Relaxed crystal structures

Sr4Pt (Cmce), relaxed in r2SCAN:
{"group": "Cmce", "cell": {"a": 8.55, "b": 15.106, "c": 7.127}, "sites": [["Sr", "8e", 0.25, 0.0772, 0.25], ["Sr", "8f", 0, 0.1647, 0.7757], ["Pt", "4a", 0, 0, 0]]}

Hf4N (Cmce), relaxed in r2SCAN:
{"group": "Cmce", "cell": {"a": 6.381, "b": 11.27, "c": 5.152}, "sites": [["Hf", "8e", 0.25, 0.0749, 0.25], ["Hf", "8f", 0, 0.1667, 0.7652], ["N", "4a", 0, 0, 0]]}

Ba4Cu (Cmce), relaxed in r2SCAN:
{"group": "Cmce", "cell": {"a": 9.279, "b": 16.067, "c": 7.438}, "sites": [["Ba", "8e", 0.25, 0.0835, 0.25], ["Ba", "8f", 0, 0.1646, 0.7475], ["Cu", "4a", 0, 0, 0]]}

Ba (P63/mmc), relaxed in r2SCAN:
{"group": "P6_3/mmc", "cell": {"a": 4.516, "c": 7.487}, "sites": [["Ba", "2c", "1/3", "2/3", 0.25]]}

Ba4Cu (Cmce), no spin, relaxed in r2SCAN:
{"group": "Cmce", "cell": {"a": 9.115, "b": 15.96, "c": 7.603}, "sites": [["Ba", "8e", 0.25, 0.0792, 0.25], ["Ba", "8f", 0, 0.1678, 0.7618], ["Cu", "4a", 0, 0, 0]]}

Ba4Rh (Cmce), relaxed in r2SCAN:
{"group": "Cmce", "cell": {"a": 8.9, "b": 15.781, "c": 7.52}, "sites": [["Ba", "8e", 0.25, 0.0739, 0.25], ["Ba", "8f", 0, 0.1615, 0.7986], ["Rh", "4a", 0, 0, 0]]}
